Relaxed point defects in SiCu5AsS7 (P21)

Each is one defect in a periodic cell, named by the atoms that it adds and removes. Nearby atoms may have rearranged, and its site needn't be the most stable one. Unless it was free, the lattice is the bulk crystal's, which may come from another functional.

One S vacancy (As8Cu40S55Si8, charge -2), loosely relaxed in r2SCAN:
111
Lattice="12.7215 0 -0.0236 3.1512 0 12.8744 6.3607 -12.1806 -0.0118" pbc="T T T"
Si 12.5 -9.895 0.014
S 10.348 -9.994 0.632
S 16.543 -9.83 0.819
S 5.841 -7.021 0.808
S 12.188 -6.867 0.812
S 10.134 -3.693 0.845
S 12.182 -0.873 0.82
Si 5.846 -9.274 0.898
Cu 10.094 -5.976 0.906
S 3.781 -3.854 0.89
Si 12.16 -3.136 0.919
Cu 16.396 -12.104 0.966
Cu 3.674 -6.116 0.999
Si 5.794 -3.25 0.991
S 5.752 -1.089 0.969
Cu 3.615 -0.003 0.995
S 13.281 -9.925 2.164
Cu 9.275 -9.141 2.52
S 6.938 -9.825 2.611
Cu 13.206 -5.976 2.627
Cu 13.193 -12.115 2.727
Cu 19.544 -12.108 2.689
Cu 15.339 -9.132 2.727
S 9.034 -6.878 2.71
Cu 6.877 -6.12 2.692
S 6.871 -3.836 2.704
S 13.199 -3.687 2.664
Cu 2.692 -3.016 2.736
Cu 9.048 -2.982 2.746
S 15.309 -6.876 2.791
S 2.59 -0.775 2.82
S 8.984 -0.739 2.812
Cu 12.133 -9.145 4.1
S 10.017 -9.938 4.518
Cu 18.48 -9.132 4.519
S 5.778 -6.866 4.54
S 12.158 -6.867 4.457
As 10.022 -12.173 4.613
As 16.368 -12.171 4.644
S 16.35 -9.932 4.579
As 10.049 -6.115 4.568
As 16.384 -6.106 4.603
S 3.622 -3.859 4.608
S 9.981 -3.863 4.596
Cu 5.729 -3.013 4.576
Cu 12.075 -2.986 4.582
S 5.768 -0.755 4.555
S 12.121 -0.728 4.554
S 13.23 -9.84 6.262
Cu 13.19 -12.1 6.41
Cu 19.55 -12.144 6.429
S 6.886 -9.887 6.416
Cu 9.042 -9.129 6.421
S 8.999 -6.851 6.424
Cu 13.186 -6.064 6.351
Cu 6.852 -6.048 6.395
S 6.876 -3.785 6.422
S 13.234 -3.791 6.407
Cu 15.4 -9.135 6.507
S 15.357 -6.838 6.46
Cu 9.018 -3.008 6.472
Cu 15.377 -3.009 6.456
S 2.621 -0.739 6.484
S 8.981 -0.737 6.517
As 12.287 -9.124 8.187
As 18.534 -9.11 8.237
Cu 10.123 -12.121 8.3
S 10.149 -9.864 8.304
S 5.902 -6.872 8.275
S 12.263 -6.881 8.251
Cu 10.141 -6.06 8.265
Cu 16.51 -6.032 8.293
S 10.086 -3.792 8.348
S 16.463 -3.771 8.324
As 5.843 -2.994 8.265
As 12.181 -3.016 8.255
S 12.201 -0.771 8.304
S 5.883 -0.748 8.31
Cu 16.436 -12.09 8.387
S 16.416 -9.818 8.473
Cu 13.21 -12.073 10.149
S 19.585 -9.883 10.074
S 13.39 -9.833 10.071
Cu 9.007 -9.084 10.117
Cu 13.191 -6.037 10.138
S 6.886 -3.771 10.096
S 13.209 -3.771 10.105
Cu 15.341 -2.963 10.139
Cu 19.451 -12.137 10.204
S 9.004 -6.791 10.179
S 15.396 -6.737 10.202
Cu 6.804 -6.019 10.154
Cu 9.019 -2.959 10.189
S 15.316 -0.672 10.187
S 8.999 -0.68 10.332
Cu 15.565 -9.043 10.66
Cu 18.627 -8.944 11.838
Cu 12.185 -9.153 11.865
Si 10.056 -6.227 11.915
Cu 5.797 -3.012 11.928
Cu 12.102 -2.905 11.892
Si 3.667 -0.127 11.933
S 10.038 -10.046 11.989
S 12.057 -6.845 11.992
S 18.377 -6.727 11.986
Si 16.327 -6.141 12.01
S 16.369 -3.868 12.019
S 5.666 -0.741 11.99
S 10.009 -3.984 12.061
S 11.937 -0.641 12.09
Si 16.234 -12.171 12.171

One Si vacancy (As8Cu40S56Si7, charge -4), loosely relaxed in r2SCAN:
111
Lattice="12.7215 0 -0.0236 3.1512 0 12.8744 6.3607 -12.1806 -0.0118" pbc="T T T"
Cu 16.457 -12.167 0.671
S 10.203 -9.862 0.844
S 16.545 -9.854 0.798
Si 12.249 -9.258 0.804
S 5.847 -7.01 0.821
S 12.208 -6.953 0.824
S 10.18 -3.773 0.826
S 5.837 -0.999 0.76
S 12.26 -0.918 0.817
Si 5.822 -9.271 0.917
S 3.798 -3.815 0.878
Si 12.182 -3.169 0.915
Cu 3.709 -6.069 0.995
Cu 10.064 -6.039 0.966
Si 5.782 -3.05 0.969
Cu 3.788 -0.004 0.976
S 9.026 -0.694 2.522
S 13.193 -9.848 2.621
Cu 6.85 -0.017 2.569
Cu 19.554 -12.124 2.694
S 6.871 -9.834 2.656
Cu 9.089 -9.103 2.685
Cu 15.383 -9.131 2.674
Cu 6.829 -6.058 2.695
Cu 13.215 -6.022 2.694
S 6.856 -3.788 2.657
S 13.223 -3.732 2.655
Cu 2.707 -2.966 2.722
Cu 9.034 -2.93 2.68
S 15.342 -6.87 2.773
S 8.982 -6.85 2.776
S 2.634 -0.719 2.785
Cu 12.106 -9.115 4.537
Cu 18.429 -9.12 4.546
S 5.763 -6.854 4.547
S 12.121 -6.84 4.515
S 5.868 -0.726 4.502
S 12.082 -0.72 4.524
S 9.99 -9.951 4.579
S 16.326 -9.974 4.556
As 16.384 -6.073 4.598
As 10.015 -6.048 4.606
S 3.647 -3.819 4.593
S 9.956 -3.779 4.559
Cu 5.768 -2.978 4.55
Cu 12.07 -2.976 4.557
As 9.899 -0.063 4.569
As 3.709 -0.018 4.627
Cu 19.477 -12.134 6.399
S 6.874 -9.872 6.406
S 13.245 -9.896 6.388
Cu 9.023 -9.119 6.449
S 15.347 -6.857 6.44
S 8.981 -6.847 6.448
Cu 13.19 -6.055 6.378
Cu 6.838 -6.03 6.41
S 6.904 -3.773 6.409
S 13.236 -3.792 6.374
Cu 15.366 -2.997 6.426
Cu 6.89 -0.001 6.418
Cu 15.4 -9.142 6.465
Cu 9.056 -2.966 6.48
S 2.55 -0.74 6.456
S 9.058 -0.712 6.624
Cu 10.069 -12.171 8.242
As 12.211 -9.137 8.245
As 18.555 -9.109 8.249
As 5.842 -3.013 8.248
As 12.195 -3.021 8.244
S 10.094 -9.897 8.314
S 12.257 -6.887 8.262
S 5.905 -6.843 8.294
Cu 10.134 -6.094 8.283
Cu 16.504 -6.051 8.255
S 10.114 -3.84 8.325
S 16.459 -3.788 8.296
S 5.822 -0.789 8.261
S 12.282 -0.782 8.324
S 16.469 -9.889 8.353
Cu 16.475 -12.174 8.467
S 13.272 -9.922 10.05
S 19.605 -9.905 10.069
Cu 13.168 -6.057 10.147
S 6.886 -3.78 10.087
S 13.246 -3.814 10.07
Cu 15.369 -2.992 10.14
Cu 9.002 -2.921 10.088
Cu 6.923 -0.004 10.076
Cu 9.006 -9.095 10.155
Cu 15.38 -9.063 10.214
S 9.02 -6.8 10.217
S 15.379 -6.761 10.181
Cu 6.831 -6.014 10.158
S 9.004 -0.719 10.211
S 15.392 -0.699 10.184
Cu 13.159 -0.006 10.286
Cu 12.196 -9.12 11.875
Cu 18.453 -9.069 11.856
Si 16.409 -6.205 11.93
Si 10.048 -6.141 11.945
Cu 5.818 -2.978 11.925
Cu 12.234 -2.871 11.863
Si 3.731 -0.149 11.93
S 10.047 -10.056 12.025
S 16.381 -9.986 12.022
S 12.049 -6.831 12.007
S 18.426 -6.787 11.988
S 10.026 -3.943 12.04
S 16.403 -3.935 12.021
S 5.741 -0.698 11.991
S 11.94 -0.704 11.975

One Si vacancy (As8Cu40S56Si7, charge -2), relaxed in r2SCAN:
111
Lattice="12.7215 0 -0.0236 3.1512 0 12.8744 6.3607 -12.1806 -0.0118" pbc="T T T"
Cu 16.35 -12.153 0.75
S 16.528 -9.855 0.809
Si 12.241 -9.257 0.804
S 5.845 -7.012 0.822
S 12.197 -6.954 0.816
S 10.162 -3.751 0.836
S 5.846 -0.989 0.78
S 12.194 -0.893 0.794
S 10.194 -9.857 0.851
Si 5.815 -9.268 0.919
S 3.796 -3.814 0.872
Si 12.176 -3.159 0.907
Cu 10.154 -12.174 0.963
Cu 3.708 -6.069 0.991
Cu 10.06 -6.022 0.952
Si 5.774 -3.049 0.997
Cu 13.168 -12.178 2.588
S 13.19 -9.844 2.622
S 13.216 -3.729 2.644
Cu 19.562 -12.121 2.652
S 6.869 -9.83 2.653
Cu 9.084 -9.079 2.695
Cu 15.373 -9.117 2.679
Cu 6.824 -6.053 2.696
Cu 13.207 -6.022 2.68
S 6.859 -3.784 2.674
Cu 2.7 -2.974 2.711
Cu 9.037 -2.958 2.71
S 8.982 -0.716 2.669
S 15.335 -6.862 2.77
S 8.982 -6.832 2.77
S 2.628 -0.729 2.778
Cu 12.098 -9.096 4.525
Cu 18.444 -9.109 4.543
S 5.76 -6.849 4.542
S 12.128 -6.828 4.518
S 5.806 -0.729 4.529
S 12.128 -0.731 4.508
As 10.046 -12.171 4.602
S 9.982 -9.934 4.586
S 16.336 -9.946 4.553
As 10.022 -6.064 4.603
As 16.379 -6.079 4.594
S 3.623 -3.833 4.588
S 9.98 -3.814 4.572
Cu 5.738 -2.988 4.558
Cu 12.092 -2.989 4.565
As 9.997 -0.003 4.565
Cu 13.205 -12.164 6.404
Cu 19.555 -12.142 6.37
S 6.883 -9.876 6.406
S 13.242 -9.883 6.381
S 15.35 -6.85 6.439
S 8.981 -6.833 6.447
Cu 13.201 -6.051 6.389
Cu 6.831 -6.041 6.402
S 6.885 -3.779 6.402
S 13.247 -3.788 6.393
Cu 15.384 -3.009 6.446
Cu 9.021 -9.101 6.463
Cu 15.397 -9.131 6.464
Cu 9.032 -3 6.467
S 2.629 -0.742 6.465
S 9.011 -0.737 6.489
As 12.22 -9.132 8.241
As 18.556 -9.13 8.241
As 12.194 -3.026 8.242
Cu 10.152 -12.154 8.269
S 10.107 -9.883 8.322
S 16.472 -9.901 8.33
S 5.897 -6.875 8.282
S 12.256 -6.894 8.265
Cu 10.138 -6.075 8.283
Cu 16.506 -6.05 8.257
S 10.107 -3.818 8.324
S 16.483 -3.784 8.304
As 5.866 -3.021 8.26
S 5.912 -0.765 8.316
S 12.273 -0.783 8.259
Cu 10.088 -0.055 8.357
S 13.268 -9.892 10.068
S 19.6 -9.903 10.065
Cu 6.83 -6.03 10.142
Cu 13.177 -6.048 10.143
S 6.897 -3.788 10.102
S 13.247 -3.8 10.066
Cu 15.371 -2.99 10.132
Cu 7.015 -0.007 10.134
Cu 8.998 -9.092 10.153
Cu 15.392 -9.071 10.2
S 9.017 -6.799 10.203
S 15.378 -6.763 10.17
Cu 9.012 -2.945 10.186
S 9.101 -0.749 10.182
S 15.383 -0.694 10.164
Cu 13.165 -0.032 10.236
Cu 12.181 -9.109 11.894
Cu 18.454 -9.07 11.86
Si 10.046 -6.17 11.937
Si 16.405 -6.212 11.924
Cu 5.801 -2.991 11.928
Cu 12.164 -2.921 11.892
S 11.967 -0.743 11.926
Si 3.712 -0.128 11.929
S 10.036 -10.05 12.023
S 16.383 -9.99 12.02
S 12.054 -6.823 12.005
S 18.426 -6.782 11.983
S 16.384 -3.936 12.015
S 5.726 -0.707 12.001
S 10.016 -3.966 12.06

One Si vacancy (As8Cu40S56Si7, charge -3, atomic moments summing to 0.8 μB), loosely relaxed in r2SCAN:
111
Lattice="12.7215 0 -0.0236 3.1512 0 12.8744 6.3607 -12.1806 -0.0118" pbc="T T T"
Cu 16.397 -12.159 0.73
S 16.535 -9.855 0.804
Si 12.242 -9.26 0.806
S 5.846 -7.014 0.824
S 12.2 -6.955 0.821
S 10.176 -3.761 0.828
S 5.843 -0.998 0.773
S 12.224 -0.906 0.804
S 10.194 -9.858 0.852
Si 5.817 -9.272 0.923
S 3.795 -3.813 0.875
Si 12.184 -3.164 0.911
Cu 10.154 -12.177 0.964
Cu 3.709 -6.067 0.994
Cu 10.061 -6.03 0.955
Si 5.777 -3.053 0.985
S 13.191 -9.847 2.624
S 9.005 -0.71 2.625
Cu 6.829 -0.01 2.586
Cu 19.558 -12.125 2.673
S 6.87 -9.833 2.659
Cu 9.086 -9.085 2.696
Cu 15.376 -9.122 2.674
Cu 6.824 -6.052 2.698
Cu 13.209 -6.022 2.688
S 6.858 -3.783 2.67
S 13.221 -3.732 2.651
Cu 2.704 -2.971 2.717
Cu 9.039 -2.953 2.687
S 15.336 -6.865 2.77
S 8.98 -6.836 2.773
S 2.631 -0.725 2.778
Cu 12.101 -9.103 4.529
Cu 18.435 -9.112 4.546
S 5.758 -6.851 4.544
S 12.121 -6.833 4.517
S 5.821 -0.726 4.516
S 12.109 -0.731 4.516
S 16.328 -9.958 4.553
S 9.985 -9.943 4.586
As 10.017 -6.058 4.604
As 16.379 -6.075 4.596
S 3.629 -3.827 4.592
S 9.969 -3.806 4.561
Cu 5.746 -2.984 4.553
Cu 12.08 -2.988 4.563
As 3.69 -0.001 4.615
As 9.965 -0.025 4.568
Cu 13.223 -12.168 6.397
Cu 19.52 -12.142 6.384
S 6.877 -9.877 6.408
S 13.242 -9.888 6.384
S 15.347 -6.852 6.44
S 8.981 -6.838 6.447
Cu 13.194 -6.052 6.385
Cu 6.834 -6.036 6.406
S 6.89 -3.777 6.402
S 13.243 -3.79 6.385
Cu 15.375 -2.997 6.438
Cu 9.02 -9.108 6.458
Cu 15.396 -9.133 6.462
Cu 9.044 -2.994 6.467
S 2.608 -0.734 6.464
S 9.027 -0.731 6.525
As 12.212 -9.134 8.24
As 18.559 -9.122 8.246
As 12.195 -3.022 8.242
Cu 10.134 -12.154 8.265
S 10.099 -9.885 8.321
S 16.472 -9.888 8.337
S 5.897 -6.864 8.285
S 12.254 -6.892 8.265
Cu 10.134 -6.084 8.287
Cu 16.502 -6.051 8.258
S 10.111 -3.829 8.321
S 16.47 -3.786 8.3
As 5.853 -3.019 8.253
S 5.884 -0.781 8.289
S 12.283 -0.785 8.292
Cu 10.103 -0.017 8.385
Cu 13.333 -12.178 10.094
S 13.264 -9.897 10.057
S 19.599 -9.907 10.07
Cu 13.17 -6.056 10.148
Cu 6.829 -6.025 10.146
S 6.887 -3.786 10.092
S 13.245 -3.81 10.066
Cu 15.37 -2.992 10.137
Cu 9.008 -2.938 10.133
Cu 8.999 -9.097 10.159
Cu 15.385 -9.068 10.21
S 9.018 -6.802 10.213
S 15.378 -6.764 10.178
S 9.055 -0.739 10.171
S 15.394 -0.697 10.173
Cu 13.17 -0.021 10.268
Cu 12.186 -9.111 11.887
Cu 18.452 -9.068 11.858
Si 10.042 -6.152 11.944
Si 16.407 -6.21 11.929
Cu 5.809 -2.985 11.924
Cu 12.222 -2.893 11.869
Si 3.724 -0.14 11.93
S 10.042 -10.054 12.029
S 16.381 -9.988 12.025
S 12.047 -6.825 12.008
S 18.427 -6.784 11.986
S 10.016 -3.952 12.049
S 16.394 -3.937 12.017
S 5.737 -0.702 11.998
S 11.958 -0.723 11.957

One Si vacancy (As8Cu40S56Si7, charge -1, atomic moments summing to 0.8 μB), relaxed in r2SCAN:
111
Lattice="12.7215 0 -0.0236 3.1512 0 12.8744 6.3607 -12.1806 -0.0118" pbc="T T T"
S 16.53 -9.879 0.807
Si 12.242 -9.261 0.802
S 5.843 -7.016 0.825
S 12.2 -6.961 0.816
S 5.877 -0.985 0.75
S 12.212 -0.901 0.811
Cu 10.011 -0.011 0.764
S 10.195 -9.858 0.851
Si 5.817 -9.272 0.92
Cu 10.061 -6.034 0.949
S 3.801 -3.806 0.874
S 10.167 -3.765 0.855
Si 12.183 -3.17 0.916
Cu 10.176 -12.175 0.966
Cu 3.707 -6.063 0.99
Si 5.782 -3.053 0.992
S 13.192 -9.848 2.621
Cu 6.791 -0.004 2.598
Cu 19.569 -12.121 2.663
S 6.868 -9.831 2.656
Cu 9.083 -9.08 2.697
Cu 15.375 -9.122 2.669
Cu 6.824 -6.051 2.695
Cu 13.207 -6.023 2.678
S 6.861 -3.779 2.674
S 13.222 -3.732 2.656
Cu 2.702 -2.977 2.714
Cu 9.04 -2.956 2.718
S 8.974 -0.718 2.68
S 15.335 -6.864 2.765
S 8.98 -6.834 2.769
S 2.637 -0.731 2.775
S 16.34 -9.936 4.547
Cu 12.098 -9.094 4.523
Cu 18.448 -9.103 4.544
S 5.762 -6.844 4.542
S 12.129 -6.827 4.516
S 5.8 -0.734 4.526
S 12.135 -0.735 4.521
As 10.041 -12.165 4.602
As 16.374 -12.168 4.55
S 9.981 -9.93 4.589
As 10.021 -6.068 4.6
As 16.38 -6.084 4.59
S 3.623 -3.84 4.59
S 9.983 -3.818 4.576
Cu 5.736 -2.991 4.559
Cu 12.094 -2.992 4.571
Cu 13.2 -12.158 6.392
Cu 19.546 -12.138 6.391
S 6.884 -9.876 6.411
S 13.239 -9.878 6.381
S 8.981 -6.827 6.445
S 15.346 -6.843 6.437
Cu 6.831 -6.04 6.402
Cu 13.194 -6.048 6.386
S 6.883 -3.779 6.402
S 13.245 -3.784 6.407
Cu 15.381 -3.014 6.443
Cu 9.018 -9.096 6.462
Cu 15.393 -9.122 6.451
Cu 9.031 -3 6.467
S 2.628 -0.746 6.46
S 9.003 -0.737 6.466
As 12.22 -9.128 8.243
As 18.545 -9.122 8.231
As 12.185 -3.023 8.247
Cu 10.142 -12.152 8.271
S 10.108 -9.883 8.316
S 16.461 -9.894 8.321
S 5.897 -6.875 8.281
S 12.257 -6.889 8.266
Cu 10.139 -6.074 8.281
Cu 16.505 -6.052 8.257
S 10.101 -3.816 8.324
S 16.481 -3.787 8.3
As 5.864 -3.026 8.259
S 5.895 -0.767 8.295
S 12.257 -0.772 8.29
Cu 10.067 -0.041 8.345
S 13.264 -9.889 10.069
S 19.61 -9.864 10.066
Cu 9.019 -9.082 10.149
Cu 6.83 -6.028 10.14
Cu 13.177 -6.041 10.146
S 6.887 -3.787 10.105
S 13.251 -3.794 10.08
Cu 15.378 -2.997 10.126
S 9.039 -0.754 10.143
Cu 6.967 -0.004 10.112
Cu 19.542 -12.152 10.229
Cu 15.392 -9.072 10.201
S 9.018 -6.793 10.2
S 15.378 -6.766 10.17
Cu 9.007 -2.948 10.183
S 15.386 -0.703 10.185
Cu 12.184 -9.107 11.896
Cu 18.447 -9.07 11.872
Si 10.043 -6.179 11.94
Si 16.407 -6.216 11.925
Cu 5.797 -2.992 11.934
Cu 12.186 -2.936 11.897
S 12.001 -0.766 11.919
Si 3.722 -0.124 11.945
S 10.039 -10.049 12.024
S 16.384 -10.003 12.015
S 12.054 -6.824 12.002
S 18.431 -6.784 11.982
S 16.383 -3.942 12.02
S 5.732 -0.709 12.005
S 10.014 -3.968 12.055

One As vacancy (As7Cu40S56Si8, charge -5), loosely relaxed in r2SCAN:
111
Lattice="12.7215 0 -0.0236 3.1512 0 12.8744 6.3607 -12.1806 -0.0118" pbc="T T T"
S 16.524 -9.856 0.837
S 5.843 -7.023 0.811
S 12.202 -7.021 0.812
S 3.809 -3.804 0.839
S 10.164 -3.751 0.849
S 5.838 -0.921 0.832
S 12.213 -0.928 0.828
Cu 16.462 -12.132 0.944
S 10.155 -9.882 0.897
Si 5.831 -9.307 0.938
Si 5.811 -3.176 0.928
Si 12.186 -3.176 0.925
Si 12.164 -9.315 0.953
Cu 3.715 -6.075 0.988
Cu 10.094 -6.023 0.956
Cu 3.629 0.001 1.046
S 6.917 -9.856 2.616
S 6.845 -3.753 2.649
S 13.235 -3.773 2.629
S 13.183 -9.863 2.686
Cu 15.377 -9.136 2.743
Cu 13.192 -6.055 2.68
Cu 6.803 -6.033 2.696
Cu 2.694 -2.884 2.676
Cu 9.028 -2.937 2.715
Cu 13.371 -0.005 2.682
S 15.337 -6.882 2.765
S 8.97 -6.789 2.751
S 8.978 -0.702 2.753
Cu 6.783 -0.001 2.783
Cu 9.2 -8.993 2.866
S 2.724 -0.721 2.911
Cu 18.53 -9.185 4.547
S 5.76 -6.906 4.515
S 12.156 -6.832 4.533
S 5.671 -0.682 4.537
S 12.265 -0.712 4.511
S 9.921 -10.188 4.553
S 16.391 -9.971 4.59
Cu 11.795 -9.045 4.555
As 10.036 -6.034 4.608
As 16.39 -6.025 4.605
S 10.015 -3.785 4.56
S 3.615 -3.734 4.554
Cu 12.122 -2.957 4.566
As 10.078 -0.044 4.63
Cu 5.696 -2.872 4.655
Cu 13.08 -12.116 6.323
S 7.124 -9.891 6.303
S 13.158 -9.868 6.323
Cu 9.211 -9.023 6.254
S 6.903 -3.843 6.34
Cu 19.751 -12.139 6.365
Cu 15.312 -9.166 6.441
S 15.328 -6.901 6.42
Cu 6.806 -6.082 6.383
Cu 13.213 -6.012 6.404
S 13.291 -3.766 6.39
Cu 9.002 -2.97 6.429
Cu 15.469 -2.918 6.427
S 2.734 -0.724 6.44
S 8.979 -6.801 6.46
S 8.922 -0.723 6.462
As 18.527 -9.172 8.095
Cu 16.501 -12.157 8.241
Cu 10.162 -12.122 8.189
As 12.227 -9.119 8.241
Cu 16.486 -6.11 8.235
As 5.779 -2.986 8.174
As 12.193 -2.995 8.203
S 12.262 -0.744 8.209
S 10.121 -9.867 8.265
S 16.344 -9.901 8.348
S 5.883 -6.896 8.28
S 12.244 -6.833 8.264
Cu 10.135 -6.037 8.283
S 16.385 -3.872 8.311
S 10.056 -3.787 8.293
S 5.933 -0.704 8.307
S 19.573 -9.865 10.027
S 6.852 -3.779 10.043
Cu 19.557 -12.119 10.078
Cu 9.01 -9.123 10.087
Cu 6.813 -6.029 10.14
Cu 13.186 -6.019 10.129
S 13.228 -3.77 10.083
Cu 9 -3.004 10.137
Cu 15.368 -2.983 10.127
Cu 13.192 -12.093 10.187
S 13.251 -9.867 10.191
Cu 15.365 -9.09 10.199
S 9.007 -6.815 10.193
S 15.367 -6.804 10.197
S 9.025 -0.715 10.205
S 15.397 -0.699 10.171
Cu 18.494 -9.1 11.858
Si 10.038 -6.228 11.922
Si 16.399 -6.228 11.925
Cu 5.776 -3.011 11.889
Cu 12.119 -2.984 11.885
Si 3.689 -0.162 11.938
Si 10.049 -0.168 11.948
S 10.004 -10.064 12.006
Cu 12.124 -9.085 11.968
S 12.056 -6.806 12.002
S 18.414 -6.823 11.985
S 10.012 -3.962 12.014
S 16.375 -3.961 12.01
S 5.702 -0.738 12.015
S 12.08 -0.714 11.982
S 16.391 -10.078 12.056

One As vacancy (As7Cu40S56Si8, charge -3, atomic moments summing to 1.6 μB), relaxed in r2SCAN:
111
Lattice="12.7215 0 -0.0236 3.1512 0 12.8744 6.3607 -12.1806 -0.0118" pbc="T T T"
S 16.521 -9.851 0.833
S 5.844 -7.016 0.814
S 12.206 -7.011 0.811
S 10.174 -3.75 0.846
S 5.839 -0.914 0.834
S 12.209 -0.916 0.814
Cu 16.445 -12.128 0.942
S 10.147 -9.859 0.883
Si 5.829 -9.297 0.944
Si 12.161 -9.299 0.946
S 3.809 -3.784 0.869
Si 5.817 -3.168 0.941
Si 12.194 -3.172 0.923
Cu 9.976 -12.152 1.032
Cu 3.714 -6.058 0.988
Cu 10.092 -6.022 0.954
S 6.906 -9.846 2.635
S 13.236 -3.752 2.643
Cu 19.69 -12.174 2.659
S 13.175 -9.84 2.688
Cu 15.371 -9.121 2.725
Cu 6.818 -6.037 2.698
Cu 13.195 -6.036 2.679
S 6.855 -3.751 2.667
Cu 9.041 -2.955 2.714
Cu 2.72 -2.9 2.739
Cu 13.158 -12.153 2.798
S 15.334 -6.869 2.763
S 8.976 -6.796 2.752
S 8.969 -0.715 2.757
Cu 9.184 -9.003 2.876
S 2.679 -0.726 2.879
S 5.763 -6.875 4.527
S 12.149 -6.827 4.531
S 5.679 -0.723 4.543
S 12.196 -0.705 4.506
S 9.929 -10.189 4.56
S 16.377 -9.952 4.578
Cu 18.512 -9.154 4.561
Cu 11.806 -9.049 4.575
As 16.383 -6.06 4.602
As 10.034 -6.041 4.604
S 3.624 -3.81 4.59
S 10.005 -3.8 4.576
Cu 12.114 -2.957 4.563
Cu 5.706 -2.909 4.603
As 10.051 -0.015 4.614
Cu 9.178 -9.018 6.246
Cu 13.128 -12.154 6.299
Cu 19.724 -12.149 6.358
S 7.06 -9.872 6.358
S 13.177 -9.875 6.366
Cu 15.324 -9.14 6.427
S 15.336 -6.872 6.437
Cu 6.81 -6.056 6.385
Cu 13.202 -6.03 6.404
S 6.872 -3.799 6.401
S 13.274 -3.783 6.396
Cu 8.993 -2.979 6.442
Cu 15.417 -2.934 6.444
S 2.704 -0.751 6.41
S 8.983 -6.785 6.459
S 8.94 -0.721 6.455
As 18.557 -9.156 8.132
Cu 10.108 -12.168 8.192
As 12.195 -9.129 8.225
Cu 16.509 -6.081 8.243
As 5.834 -3.014 8.236
As 12.215 -2.994 8.208
S 12.245 -0.751 8.207
Cu 16.483 -12.143 8.259
S 10.111 -9.886 8.262
S 16.402 -9.889 8.311
S 5.898 -6.903 8.274
S 12.259 -6.872 8.271
Cu 10.156 -6.035 8.278
S 10.11 -3.777 8.295
S 16.47 -3.825 8.297
S 5.896 -0.78 8.269
S 19.588 -9.864 10.028
Cu 13.17 -12.135 10.132
Cu 19.544 -12.115 10.07
S 13.233 -9.883 10.099
Cu 9.022 -9.113 10.093
Cu 6.825 -6.051 10.143
Cu 13.19 -6.032 10.135
S 6.881 -3.798 10.083
S 13.242 -3.78 10.067
Cu 9.019 -3.007 10.14
Cu 15.381 -2.997 10.116
Cu 15.363 -9.093 10.159
S 9.024 -6.805 10.187
S 15.381 -6.798 10.184
S 9.012 -0.716 10.198
S 15.384 -0.704 10.16
Cu 12.145 -9.098 11.921
Cu 18.49 -9.101 11.856
Si 10.047 -6.227 11.927
Si 16.409 -6.228 11.923
Cu 5.792 -3.002 11.908
Cu 12.142 -2.986 11.881
Si 10.04 -0.154 11.942
Si 3.686 -0.148 11.929
S 10.008 -10.062 12.011
S 16.373 -10.066 12.034
S 12.064 -6.813 12.001
S 18.423 -6.822 11.987
S 10.024 -3.96 12.03
S 16.384 -3.963 12.009
S 5.703 -0.726 12.01
S 12.069 -0.712 11.978
